Relaxed surfaces of MnTe2O5 (P42/nbc)

Miller indices refer to the conventional cell with roughly a = 8.8 Å, c = 13.0 Å. A slab's termination, or an adsorbate's site, needn't be the most stable one. Unless it was free, the lattice is the bulk crystal's, which may come from another functional.

A (110) slab with O2H added as an adsorbate (1 H, 16 Mn, 82 O and 32 Te atoms, net moment 1 μB), relaxed in r2SCAN+U with the first 38 atoms held:
131
Lattice="12.4651 0 0 0 12.9671 0 0 0 28.6024" pbc="T T F"
O 1.743 4.275 6.177
O 7.97 8.7 6.176
O 10.581 0.761 6.394
O 4.332 12.201 6.401
O 11.483 3.438 6.582
O 5.244 9.528 6.583
Te 12.139 1.579 6.706
Te 0.183 4.986 6.699
Te 6.413 7.982 6.699
Te 5.895 11.387 6.704
O 12.06 1.61 8.611
O 0.45 4.927 8.586
O 6.683 8.041 8.585
O 5.829 11.357 8.609
O 2.188 0.622 9.316
Te 9.185 1.518 9.297
Te 3.28 4.966 9.297
O 10.277 5.861 9.316
O 4.045 7.106 9.316
Te 9.512 8.001 9.297
Te 2.953 11.449 9.297
O 8.42 12.345 9.316
O 4.814 1.744 9.514
O 7.651 4.74 9.514
O 1.419 8.227 9.514
O 11.046 11.223 9.514
Mn 0 0 9.935
Mn 6.233 0 9.935
Mn 0 3.242 9.935
O 2.447 3.242 9.935
Mn 6.233 3.242 9.935
O 10.018 3.242 9.935
Mn 0 6.484 9.935
Mn 6.233 6.484 9.935
Mn 0 9.725 9.935
O 3.785 9.725 9.935
Mn 6.233 9.725 9.935
O 8.68 9.725 9.935
O 7.568 1.726 10.25
O 4.903 4.766 10.236
O 11.131 8.206 10.243
O 1.336 11.246 10.258
O 10.221 0.642 10.615
Te 3.276 1.51 10.561
Te 9.196 4.959 10.564
O 2.252 5.844 10.619
O 8.481 7.126 10.615
Te 2.962 8.005 10.563
Te 9.503 11.451 10.561
O 3.995 12.329 10.61
O 0.379 1.723 11.336
O 12.053 4.75 11.32
O 6.65 11.228 11.34
O 5.85 8.227 11.362
O 6.859 5.847 12.144
O 0.577 7.108 12.123
O 11.812 12.338 12.146
O 5.63 0.618 12.17
O 6.167 3.229 12.398
O 12.452 9.732 12.364
Te 11.762 1.468 12.84
Te 0.597 5.009 12.875
Te 6.913 7.961 12.88
Te 5.65 11.496 12.902
Te 5.567 4.943 13.215
Te 11.766 8.035 13.187
Te 0.642 11.458 13.237
Te 6.846 1.515 13.335
O 12.422 3.236 13.664
O 6.335 9.736 13.737
O 0.582 0.61 13.946
O 11.744 5.861 13.932
O 6.97 12.387 13.933
O 5.648 7.107 13.99
O 0.321 8.221 14.745
O 5.759 1.711 14.836
O 6.549 4.676 14.795
O 12.082 11.191 14.785
O 2.271 12.373 15.404
Te 2.819 1.449 15.458
O 3.992 5.857 15.545
O 10.093 7.185 15.503
Te 3.155 8.057 15.499
Te 9.143 11.558 15.622
Te 9.319 4.906 15.695
O 4.871 11.166 15.678
O 10.979 1.653 15.755
Mn 12.348 3.242 15.83
O 8.29 0.609 15.914
O 1.27 4.827 15.863
Mn 12.286 6.481 16.036
O 7.434 8.317 16.048
O 2.349 9.729 16.003
Mn 6.164 9.772 15.962
O 3.644 3.262 16.136
Mn 6.137 6.494 16.098
O 9.913 9.774 16.123
Mn 12.396 12.965 16.094
O 8.602 3.203 16.342
Mn 5.873 3.291 16.302
Mn 0.182 9.739 16.269
O 4.836 8.415 16.384
O 7.489 11.093 16.446
Mn 6.214 0.063 16.485
O 1.259 1.735 16.466
O 10.988 4.743 16.571
O 3.932 0.585 16.766
Te 2.906 4.991 16.822
Te 3.372 11.567 16.842
O 8.305 5.953 16.917
O 2.215 7.142 16.866
Te 9.184 8.097 16.858
O 10.22 12.363 16.974
Te 9.545 1.509 17.05
O 11.997 8.07 17.485
O 0.42 11.468 17.533
O 5.69 5.03 17.581
O 6.101 1.817 17.697
O 5.305 11.767 18.052
O 8.205 0.796 19.024
O 1.34 9.516 19.231
O 7.505 3.523 19.339
Te 0.095 8.009 19.306
Te 6.274 5.018 19.4
Te 0.717 11.374 19.398
O 5.189 12.392 19.358
Te 6.681 1.7 19.464
O 2.346 12.149 19.502
H 4.221 12.378 19.528
O 4.889 4.129 20.125
O 11.181 8.862 20.07

A (110) slab with OH added as an adsorbate (1 H, 16 Mn, 81 O and 32 Te atoms, net moment 1 μB), relaxed in r2SCAN+U with the first 38 atoms held:
130
Lattice="12.4651 0 0 0 12.9671 0 0 0 28.6024" pbc="T T F"
O 1.743 4.275 6.177
O 7.97 8.7 6.176
O 10.581 0.761 6.394
O 4.332 12.201 6.401
O 11.483 3.438 6.582
O 5.244 9.528 6.583
Te 12.139 1.579 6.706
Te 0.183 4.986 6.699
Te 6.413 7.982 6.699
Te 5.895 11.387 6.704
O 12.06 1.61 8.611
O 0.45 4.927 8.586
O 6.683 8.041 8.585
O 5.829 11.357 8.609
O 2.188 0.622 9.316
Te 9.185 1.518 9.297
Te 3.28 4.966 9.297
O 10.277 5.861 9.316
O 4.045 7.106 9.316
Te 9.512 8.001 9.297
Te 2.953 11.449 9.297
O 8.42 12.345 9.316
O 4.814 1.744 9.514
O 7.651 4.74 9.514
O 1.419 8.227 9.514
O 11.046 11.223 9.514
Mn 0 0 9.935
Mn 6.233 0 9.935
Mn 0 3.242 9.935
O 2.447 3.242 9.935
Mn 6.233 3.242 9.935
O 10.018 3.242 9.935
Mn 0 6.484 9.935
Mn 6.233 6.484 9.935
Mn 0 9.725 9.935
O 3.785 9.725 9.935
Mn 6.233 9.725 9.935
O 8.68 9.725 9.935
O 4.903 4.762 10.231
O 11.13 8.206 10.241
O 7.568 1.721 10.258
O 1.337 11.247 10.258
O 10.222 0.641 10.613
Te 3.273 1.515 10.56
Te 9.196 4.962 10.563
O 2.257 5.843 10.619
O 8.479 7.124 10.617
Te 2.961 8.004 10.564
Te 9.506 11.451 10.56
O 3.996 12.325 10.609
O 0.4 1.735 11.337
O 12.071 4.757 11.322
O 5.833 8.228 11.361
O 6.642 11.211 11.366
O 5.623 0.617 12.139
O 0.632 7.121 12.105
O 11.859 12.351 12.135
O 6.828 5.868 12.158
O 0.01 9.741 12.339
O 6.265 3.251 12.379
Te 11.827 1.471 12.869
Te 0.665 5.002 12.853
Te 6.857 7.938 12.902
Te 5.6 11.477 12.893
Te 6.907 1.543 13.193
Te 11.822 8.015 13.195
Te 0.679 11.436 13.199
Te 5.629 4.963 13.336
O 12.445 3.258 13.665
O 6.223 9.708 13.759
O 0.67 0.63 13.949
O 11.831 5.896 13.913
O 5.577 7.064 13.999
O 6.878 12.349 13.975
O 0.408 8.261 14.726
O 5.912 1.781 14.768
O 6.733 4.724 14.81
O 12.125 11.215 14.756
O 10.207 7.178 15.428
O 8.547 0.602 15.523
Te 9.275 11.463 15.548
O 2.358 12.325 15.477
O 1.475 4.861 15.64
Te 9.57 5.016 15.552
Te 3.128 1.593 15.657
Te 3.307 7.898 15.651
Mn 0.104 3.275 15.831
O 11.198 1.673 15.936
O 5.008 11.153 15.936
O 4.147 5.909 15.97
Mn 0.072 6.482 16.017
O 7.574 8.296 15.955
Mn 6.28 9.717 15.96
Mn 0.172 0.033 16.074
Mn 6.289 0.001 16.1
O 8.81 3.218 16.149
O 2.503 9.723 16.067
O 10.079 9.725 16.139
Mn 0.022 9.716 16.25
Mn 6.528 3.132 16.295
O 3.865 3.29 16.348
O 7.595 11.089 16.414
O 1.476 1.778 16.545
O 11.183 4.778 16.491
Mn 6.301 6.431 16.47
O 4.947 8.424 16.493
O 4.179 0.542 16.845
Te 3.279 11.398 16.822
Te 9.556 1.489 16.879
O 8.553 5.956 16.857
Te 9.278 8.014 16.851
O 10.238 12.308 16.928
O 2.191 7.157 16.992
Te 2.883 4.935 17.055
O 6.867 1.411 17.543
O 11.985 7.996 17.458
O 0.518 11.405 17.452
O 6.328 4.619 17.583
O 6.318 6.958 18.582
H 5.61 7.569 18.817
O 4.034 5.388 18.926
Te 5.802 4.992 19.327
Te 0.009 7.934 19.308
O 1.192 9.481 19.281
Te 0.488 11.325 19.365
Te 6.532 1.556 19.451
O 5.278 2.981 19.458
O 2.041 12.148 19.687
O 8.056 2.415 19.875
O 11.024 8.735 19.994

A (110) slab with OH added as an adsorbate (1 H, 16 Mn, 81 O and 32 Te atoms, net moment 1 μB), relaxed in r2SCAN+U with the first 38 atoms held:
130
Lattice="12.4651 0 0 0 12.9671 0 0 0 28.6024" pbc="T T F"
O 1.743 4.275 6.177
O 7.97 8.7 6.176
O 10.581 0.761 6.394
O 4.332 12.201 6.401
O 11.483 3.438 6.582
O 5.244 9.528 6.583
Te 12.139 1.579 6.706
Te 0.183 4.986 6.699
Te 6.413 7.982 6.699
Te 5.895 11.387 6.704
O 12.06 1.61 8.611
O 0.45 4.927 8.586
O 6.683 8.041 8.585
O 5.829 11.357 8.609
O 2.188 0.622 9.316
Te 9.185 1.518 9.297
Te 3.28 4.966 9.297
O 10.277 5.861 9.316
O 4.045 7.106 9.316
Te 9.512 8.001 9.297
Te 2.953 11.449 9.297
O 8.42 12.345 9.316
O 4.814 1.744 9.514
O 7.651 4.74 9.514
O 1.419 8.227 9.514
O 11.046 11.223 9.514
Mn 0 0 9.935
Mn 6.233 0 9.935
Mn 0 3.242 9.935
O 2.447 3.242 9.935
Mn 6.233 3.242 9.935
O 10.018 3.242 9.935
Mn 0 6.484 9.935
Mn 6.233 6.484 9.935
Mn 0 9.725 9.935
O 3.785 9.725 9.935
Mn 6.233 9.725 9.935
O 8.68 9.725 9.935
O 4.902 4.767 10.244
O 11.131 8.206 10.236
O 7.572 1.722 10.273
O 1.336 11.246 10.252
O 10.224 0.64 10.608
Te 3.272 1.514 10.562
Te 9.199 4.961 10.564
O 2.254 5.844 10.615
O 8.48 7.12 10.617
Te 2.96 8.004 10.565
Te 9.508 11.453 10.561
O 3.995 12.329 10.61
O 0.398 1.724 11.332
O 12.072 4.762 11.314
O 6.626 11.244 11.349
O 5.854 8.187 11.354
O 0.628 7.125 12.109
O 11.852 12.347 12.145
O 5.596 0.652 12.159
O 6.875 5.835 12.198
O 6.229 3.256 12.374
O 0.006 9.741 12.353
Te 0.665 5.007 12.848
Te 11.82 1.468 12.866
Te 6.901 7.942 12.893
Te 5.579 11.478 12.884
Te 6.912 1.553 13.177
Te 11.828 8.021 13.216
Te 0.659 11.44 13.24
Te 5.575 4.972 13.283
O 12.458 3.254 13.645
O 6.235 9.712 13.682
O 11.839 5.887 13.919
O 0.641 0.623 13.967
O 5.651 7.047 14.026
O 6.85 12.378 13.967
O 0.41 8.264 14.745
O 5.933 1.834 14.779
O 6.572 4.611 14.837
O 12.093 11.198 14.779
O 8.502 0.639 15.518
Te 9.587 5.02 15.543
O 10.305 7.153 15.523
O 1.46 4.835 15.648
Te 9.266 11.453 15.639
O 2.238 12.348 15.573
Te 3.047 1.52 15.65
Te 3.277 7.947 15.674
Mn 0.085 3.267 15.808
O 4.136 5.865 15.842
O 7.681 8.201 15.849
O 4.876 11.266 15.782
O 11.165 1.711 15.873
Mn 6.276 9.721 15.877
O 8.777 3.238 16.041
Mn 0.08 0.005 16.14
Mn 0.044 6.499 16.06
O 2.432 9.719 16.113
Mn 6.302 12.93 16.069
O 3.89 3.246 16.217
Mn 6.238 3.17 16.175
Mn 6.29 6.479 16.343
Mn 0.012 9.714 16.305
O 10.079 9.738 16.255
O 11.181 4.734 16.497
O 1.431 1.811 16.56
O 4.85 8.362 16.597
O 7.63 11.222 16.562
Te 9.529 1.556 16.814
Te 3.293 11.42 16.837
O 4.083 0.552 16.914
O 8.566 5.897 16.868
Te 9.256 7.974 16.88
O 10.297 12.403 16.907
Te 2.9 4.948 16.957
O 2.177 7.054 16.963
O 6.584 1.685 17.35
O 6.27 4.55 17.42
O 12.052 8.005 17.533
O 0.442 11.392 17.527
O 6.449 6.905 18.45
H 5.692 7.481 18.624
O 4.137 5.574 18.943
Te 5.85 5.009 19.236
Te 6.197 1.551 19.276
O 1.274 9.497 19.336
O 5.088 3.071 19.401
Te 0.09 7.948 19.375
Te 0.541 11.328 19.431
O 2.098 12.189 19.635
O 7.773 2.179 19.861
O 11.118 8.757 20.078

A (110) slab (16 Mn, 80 O and 32 Te atoms), relaxed in r2SCAN+U with the first 38 atoms held:
128
Lattice="12.4651 0 0 0 12.9671 0 0 0 28.6024" pbc="T T F"
O 1.743 4.275 6.177
O 7.97 8.7 6.176
O 10.581 0.761 6.394
O 4.332 12.201 6.401
O 11.483 3.438 6.582
O 5.244 9.528 6.583
Te 12.139 1.579 6.706
Te 0.183 4.986 6.699
Te 6.413 7.982 6.699
Te 5.895 11.387 6.704
O 12.06 1.61 8.611
O 0.45 4.927 8.586
O 6.683 8.041 8.585
O 5.829 11.357 8.609
O 2.188 0.622 9.316
Te 9.185 1.518 9.297
Te 3.28 4.966 9.297
O 10.277 5.861 9.316
O 4.045 7.106 9.316
Te 9.512 8.001 9.297
Te 2.953 11.449 9.297
O 8.42 12.345 9.316
O 4.814 1.744 9.514
O 7.651 4.74 9.514
O 1.419 8.227 9.514
O 11.046 11.223 9.514
Mn 0 0 9.935
Mn 6.233 0 9.935
Mn 0 3.242 9.935
O 2.447 3.242 9.935
Mn 6.233 3.242 9.935
O 10.018 3.242 9.935
Mn 0 6.484 9.935
Mn 6.233 6.484 9.935
Mn 0 9.725 9.935
O 3.785 9.725 9.935
Mn 6.233 9.725 9.935
O 8.68 9.725 9.935
O 4.901 4.763 10.237
O 11.132 8.205 10.239
O 7.57 1.724 10.257
O 1.336 11.245 10.255
O 10.224 0.641 10.611
Te 3.274 1.513 10.561
Te 9.196 4.961 10.564
O 2.251 5.843 10.617
O 8.483 7.125 10.617
Te 2.962 8.005 10.564
Te 9.505 11.452 10.561
O 3.992 12.327 10.611
O 0.393 1.727 11.348
O 12.064 4.754 11.332
O 5.841 8.21 11.338
O 6.636 11.237 11.341
O 5.615 0.625 12.143
O 6.858 5.86 12.147
O 0.614 7.111 12.136
O 11.834 12.345 12.154
O 6.235 3.248 12.377
O 12.46 9.732 12.377
Te 11.797 1.472 12.868
Te 0.643 4.998 12.869
Te 6.898 7.961 12.866
Te 5.587 11.486 12.871
Te 6.88 1.537 13.235
Te 11.818 8.018 13.235
Te 5.598 4.962 13.26
Te 0.634 11.443 13.259
O 12.443 3.244 13.681
O 6.246 9.721 13.681
O 0.591 0.614 13.995
O 11.838 5.871 13.97
O 5.639 7.097 13.989
O 6.857 12.352 13.976
O 5.852 1.775 14.778
O 6.631 4.708 14.796
O 0.385 8.257 14.776
O 12.069 11.189 14.797
O 8.459 0.631 15.57
Te 2.98 1.502 15.622
O 4.023 5.866 15.579
O 10.241 7.114 15.568
Te 3.254 7.988 15.626
O 2.214 12.349 15.578
Te 9.488 4.98 15.65
Te 9.213 11.464 15.65
O 1.394 4.781 15.844
O 11.075 1.714 15.942
Mn 0 3.245 15.872
O 7.625 8.196 15.937
Mn 6.234 9.727 15.873
O 4.841 11.263 15.852
Mn 12.458 6.481 16.1
Mn 6.244 12.963 16.1
Mn 0.013 0.006 16.154
O 8.663 3.235 16.245
O 3.812 3.255 16.174
Mn 6.219 6.488 16.157
O 2.424 9.738 16.182
O 10.039 9.719 16.243
Mn 6.208 3.231 16.325
Mn 0.023 9.715 16.325
O 1.376 1.783 16.56
O 11.104 4.724 16.58
O 4.86 8.264 16.563
O 7.598 11.206 16.581
O 4.047 0.593 16.905
Te 9.457 1.517 16.91
Te 2.981 4.964 16.876
O 8.445 5.891 16.94
O 2.187 7.076 16.906
Te 9.242 8 16.907
Te 3.253 11.45 16.88
O 10.258 12.374 16.939
O 5.818 4.919 17.543
O 12.032 8.009 17.55
O 0.419 11.405 17.542
O 6.666 1.525 17.552
Te 6.183 1.466 19.402
O 5.037 3.04 19.387
Te 0.033 7.95 19.404
O 1.173 9.528 19.4
Te 0.44 11.359 19.45
Te 5.774 4.869 19.451
O 4.23 5.737 19.703
O 1.981 12.226 19.718
O 7.659 2.215 20.092
O 11.009 8.688 20.078

A (110) slab with O2H added as an adsorbate (1 H, 16 Mn, 82 O and 32 Te atoms, net moment 1 μB), relaxed in r2SCAN+U with the first 38 atoms held:
131
Lattice="12.4651 0 0 0 12.9671 0 0 0 28.6024" pbc="T T F"
O 1.743 4.275 6.177
O 7.97 8.7 6.176
O 10.581 0.761 6.394
O 4.332 12.201 6.401
O 11.483 3.438 6.582
O 5.244 9.528 6.583
Te 12.139 1.579 6.706
Te 0.183 4.986 6.699
Te 6.413 7.982 6.699
Te 5.895 11.387 6.704
O 12.06 1.61 8.611
O 0.45 4.927 8.586
O 6.683 8.041 8.585
O 5.829 11.357 8.609
O 2.188 0.622 9.316
Te 9.185 1.518 9.297
Te 3.28 4.966 9.297
O 10.277 5.861 9.316
O 4.045 7.106 9.316
Te 9.512 8.001 9.297
Te 2.953 11.449 9.297
O 8.42 12.345 9.316
O 4.814 1.744 9.514
O 7.651 4.74 9.514
O 1.419 8.227 9.514
O 11.046 11.223 9.514
Mn 0 0 9.935
Mn 6.233 0 9.935
Mn 0 3.242 9.935
O 2.447 3.242 9.935
Mn 6.233 3.242 9.935
O 10.018 3.242 9.935
Mn 0 6.484 9.935
Mn 6.233 6.484 9.935
Mn 0 9.725 9.935
O 3.785 9.725 9.935
Mn 6.233 9.725 9.935
O 8.68 9.725 9.935
O 4.902 4.764 10.229
O 11.134 8.202 10.239
O 7.569 1.721 10.252
O 1.337 11.244 10.26
O 10.225 0.642 10.612
Te 3.276 1.513 10.561
Te 9.192 4.963 10.564
O 2.25 5.842 10.619
O 8.485 7.126 10.617
Te 2.964 8.006 10.563
Te 9.506 11.453 10.561
O 3.993 12.325 10.609
O 12.069 4.746 11.349
O 5.836 8.229 11.341
O 0.403 1.74 11.351
O 6.642 11.221 11.354
O 5.615 0.621 12.126
O 6.852 5.869 12.125
O 0.62 7.102 12.141
O 11.843 12.351 12.139
O 6.249 3.252 12.339
O 12.439 9.72 12.37
Te 11.819 1.483 12.877
Te 0.664 4.994 12.87
Te 6.874 7.963 12.879
Te 5.593 11.477 12.88
Te 6.876 1.561 13.2
Te 11.806 8 13.227
Te 0.636 11.431 13.234
Te 5.609 4.977 13.269
O 0.018 3.243 13.71
O 6.223 9.718 13.726
O 5.591 7.071 13.945
O 0.621 0.607 13.978
O 11.875 5.866 13.993
O 6.853 12.355 13.974
O 5.857 1.803 14.75
O 6.677 4.718 14.771
O 0.36 8.259 14.775
O 12.053 11.206 14.768
O 8.478 0.572 15.546
O 10.154 7.134 15.485
Te 3.191 8.005 15.482
Te 9.217 11.457 15.549
O 2.303 12.337 15.471
Te 2.996 1.499 15.612
Te 9.492 4.985 15.592
O 4.06 5.874 15.607
Mn 0.018 3.241 15.919
O 7.543 8.296 15.87
O 4.974 11.176 15.939
O 11.092 1.684 15.954
O 1.432 4.774 16.01
Mn 6.237 9.722 15.987
O 2.436 9.781 15.966
Mn 0.013 0.005 16.112
Mn 6.245 0.025 16.076
Mn 0.042 6.463 16.112
O 8.7 3.215 16.199
O 10.027 9.704 16.155
O 3.785 3.229 16.277
Mn 6.385 3.221 16.332
Mn 6.158 6.463 16.272
O 4.856 8.445 16.28
Mn 12.358 9.711 16.29
O 7.552 11.081 16.426
O 11.101 4.756 16.546
O 1.382 1.717 16.552
O 4.085 0.519 16.837
Te 3.247 11.412 16.82
Te 9.454 1.472 16.918
Te 3.091 4.955 16.95
O 8.407 5.913 16.853
O 2.235 7.187 16.876
Te 9.181 8.011 16.851
O 10.223 12.306 16.897
O 6.745 1.48 17.468
O 11.987 7.981 17.514
O 0.445 11.387 17.464
O 5.804 4.742 17.564
O 5.944 7.114 18.302
O 6.628 8.356 18.631
O 1.158 9.508 19.331
Te 6.616 1.474 19.403
Te 6.461 5.158 19.353
Te 12.426 7.973 19.378
H 6.142 8.647 19.415
Te 0.477 11.361 19.38
O 7.265 3.259 19.505
O 2.054 12.177 19.597
O 8.131 0.555 19.688
O 10.962 8.796 19.996
O 4.901 4.943 20.204

A (110) slab with H added as an adsorbate (1 H, 16 Mn, 80 O and 32 Te atoms, net moment 1 μB), relaxed in r2SCAN+U with the first 38 atoms held:
129
Lattice="12.4651 0 0 0 12.9671 0 0 0 28.6024" pbc="T T F"
O 1.743 4.275 6.177
O 7.97 8.7 6.176
O 10.581 0.761 6.394
O 4.332 12.201 6.401
O 11.483 3.438 6.582
O 5.244 9.528 6.583
Te 12.139 1.579 6.706
Te 0.183 4.986 6.699
Te 6.413 7.982 6.699
Te 5.895 11.387 6.704
O 12.06 1.61 8.611
O 0.45 4.927 8.586
O 6.683 8.041 8.585
O 5.829 11.357 8.609
O 2.188 0.622 9.316
Te 9.185 1.518 9.297
Te 3.28 4.966 9.297
O 10.277 5.861 9.316
O 4.045 7.106 9.316
Te 9.512 8.001 9.297
Te 2.953 11.449 9.297
O 8.42 12.345 9.316
O 4.814 1.744 9.514
O 7.651 4.74 9.514
O 1.419 8.227 9.514
O 11.046 11.223 9.514
Mn 0 0 9.935
Mn 6.233 0 9.935
Mn 0 3.242 9.935
O 2.447 3.242 9.935
Mn 6.233 3.242 9.935
O 10.018 3.242 9.935
Mn 0 6.484 9.935
Mn 6.233 6.484 9.935
Mn 0 9.725 9.935
O 3.785 9.725 9.935
Mn 6.233 9.725 9.935
O 8.68 9.725 9.935
O 4.899 4.762 10.241
O 11.135 8.202 10.236
O 7.569 1.724 10.256
O 1.337 11.243 10.257
O 10.224 0.641 10.611
Te 3.274 1.513 10.561
Te 9.196 4.961 10.563
O 2.25 5.844 10.616
O 8.483 7.123 10.619
Te 2.963 8.006 10.564
Te 9.506 11.454 10.562
O 3.99 12.327 10.613
O 0.4 1.731 11.342
O 12.077 4.766 11.338
O 5.842 8.214 11.331
O 6.634 11.243 11.332
O 5.616 0.623 12.142
O 6.832 5.853 12.14
O 11.845 12.343 12.145
O 0.638 7.113 12.168
O 6.239 3.239 12.37
O 12.459 9.717 12.398
Te 11.817 1.481 12.874
Te 0.67 5.008 12.87
Te 6.876 7.946 12.869
Te 5.591 11.491 12.864
Te 6.896 1.518 13.234
Te 5.579 4.93 13.239
Te 0.636 11.431 13.248
Te 11.823 7.993 13.275
O 0.001 3.25 13.677
O 6.281 9.735 13.668
O 5.563 7.101 13.948
O 0.621 0.618 13.981
O 11.876 5.873 13.997
O 6.873 12.361 13.96
O 5.874 1.772 14.776
O 6.615 4.73 14.782
O 0.375 8.265 14.825
O 12.065 11.208 14.788
Te 3.327 8.289 15.313
O 10.22 7.12 15.538
O 8.478 0.644 15.562
Te 3.006 1.518 15.603
Te 9.229 11.493 15.596
O 2.209 12.36 15.586
Te 9.509 4.984 15.655
O 4.004 5.863 15.662
Mn 6.279 9.77 15.846
O 4.859 11.295 15.844
O 11.11 1.721 15.911
Mn 0.031 3.256 15.866
O 1.446 4.766 15.866
O 7.581 8.153 15.883
Mn 0.042 0.004 16.139
Mn 6.288 0.021 16.126
Mn 6.1 6.512 16.097
O 3.877 3.2 16.187
O 8.694 3.238 16.225
Mn 0.01 6.473 16.185
O 10.014 9.719 16.157
O 2.407 9.763 16.184
Mn 6.221 3.263 16.315
Mn 12.333 9.729 16.325
O 4.825 8.346 16.466
O 7.623 11.223 16.541
O 1.409 1.795 16.551
O 11.131 4.733 16.579
O 4.039 0.573 16.909
Te 9.502 1.516 16.899
Te 3.007 4.928 16.93
Te 9.199 7.996 16.867
Te 3.288 11.522 16.89
O 10.294 12.379 16.886
O 8.501 5.888 16.981
O 1.9 6.761 17.362
O 6.653 1.583 17.53
O 0.4 11.368 17.547
O 5.855 4.972 17.561
O 11.861 8.034 17.577
H 2.255 7.402 17.991
Te 6.604 1.62 19.44
O 7.388 3.433 19.449
Te 6.351 5.078 19.4
Te 12.1 7.992 19.47
O 0.942 9.438 19.502
Te 0.385 11.346 19.451
O 1.996 12.073 19.729
O 8.109 0.713 19.761
O 10.631 8.888 19.965
O 4.82 4.511 20.137

A (110) slab with H added as an adsorbate (1 H, 16 Mn, 80 O and 32 Te atoms, net moment 1 μB), relaxed in r2SCAN+U with the first 38 atoms held:
129
Lattice="12.4651 0 0 0 12.9671 0 0 0 28.6024" pbc="T T F"
O 1.743 4.275 6.177
O 7.97 8.7 6.176
O 10.581 0.761 6.394
O 4.332 12.201 6.401
O 11.483 3.438 6.582
O 5.244 9.528 6.583
Te 12.139 1.579 6.706
Te 0.183 4.986 6.699
Te 6.413 7.982 6.699
Te 5.895 11.387 6.704
O 12.06 1.61 8.611
O 0.45 4.927 8.586
O 6.683 8.041 8.585
O 5.829 11.357 8.609
O 2.188 0.622 9.316
Te 9.185 1.518 9.297
Te 3.28 4.966 9.297
O 10.277 5.861 9.316
O 4.045 7.106 9.316
Te 9.512 8.001 9.297
Te 2.953 11.449 9.297
O 8.42 12.345 9.316
O 4.814 1.744 9.514
O 7.651 4.74 9.514
O 1.419 8.227 9.514
O 11.046 11.223 9.514
Mn 0 0 9.935
Mn 6.233 0 9.935
Mn 0 3.242 9.935
O 2.447 3.242 9.935
Mn 6.233 3.242 9.935
O 10.018 3.242 9.935
Mn 0 6.484 9.935
Mn 6.233 6.484 9.935
Mn 0 9.725 9.935
O 3.785 9.725 9.935
Mn 6.233 9.725 9.935
O 8.68 9.725 9.935
O 4.9 4.763 10.241
O 11.134 8.203 10.236
O 7.568 1.722 10.255
O 1.337 11.244 10.255
O 10.223 0.641 10.612
Te 3.273 1.514 10.561
Te 9.195 4.962 10.564
O 2.25 5.843 10.617
O 8.482 7.124 10.617
Te 2.962 8.006 10.564
Te 9.507 11.453 10.561
O 3.992 12.327 10.611
O 0.4 1.73 11.342
O 12.071 4.758 11.335
O 5.835 8.213 11.337
O 6.629 11.237 11.348
O 6.849 5.857 12.142
O 0.626 7.11 12.148
O 11.843 12.347 12.142
O 5.606 0.621 12.15
O 6.233 3.239 12.378
O 12.455 9.728 12.366
Te 11.81 1.476 12.867
Te 0.659 5.004 12.865
Te 6.882 7.966 12.871
Te 5.572 11.488 12.872
Te 5.587 4.948 13.24
Te 11.825 8.019 13.249
Te 0.633 11.433 13.248
Te 6.873 1.522 13.252
O 0.001 3.243 13.678
O 6.23 9.723 13.687
O 0.61 0.613 13.98
O 11.86 5.868 13.98
O 5.618 7.098 13.982
O 6.833 12.354 13.992
O 5.842 1.778 14.788
O 6.612 4.711 14.786
O 0.376 8.279 14.793
O 12.055 11.195 14.779
O 10.228 7.102 15.545
O 2.25 12.349 15.54
O 8.454 0.6 15.575
Te 2.979 1.485 15.616
Te 9.461 4.948 15.616
O 3.988 5.867 15.579
Te 9.187 11.471 15.641
Te 3.244 7.989 15.663
O 11.072 1.694 15.889
Mn 0 3.228 15.868
O 1.387 4.774 15.9
O 7.621 8.197 15.917
Mn 6.221 9.725 15.886
O 4.831 11.247 15.913
Mn 0.013 -0.001 16.121
Mn 12.427 6.446 16.107
Mn 6.214 6.489 16.113
Mn 6.212 12.962 16.146
O 8.645 3.207 16.183
O 3.804 3.258 16.202
O 10.035 9.711 16.247
Mn 6.236 3.244 16.322
O 2.427 9.73 16.256
Mn 12.376 9.751 16.361
O 11.074 4.689 16.546
O 1.377 1.762 16.564
O 4.867 8.24 16.587
O 7.586 11.195 16.581
O 4.051 0.616 16.904
Te 9.477 1.493 16.9
Te 2.993 4.939 16.895
O 8.416 5.868 16.905
Te 9.236 7.985 16.882
Te 3.217 11.446 16.905
O 10.261 12.369 16.922
O 2.198 7.096 16.967
O 6.665 1.559 17.532
O 12.013 7.992 17.492
O 0.496 11.446 17.504
O 5.774 4.951 17.551
Te 0.365 7.782 19.204
Te 6.562 1.575 19.44
Te 6.152 5.006 19.422
Te 0.307 11.456 19.434
O 7.273 3.42 19.476
O 11.891 9.787 19.537
O 8.089 0.72 19.797
O 2.014 11.041 19.829
O 4.614 4.318 20.031
O 11.283 7.418 20.319
H 10.941 8.298 20.544
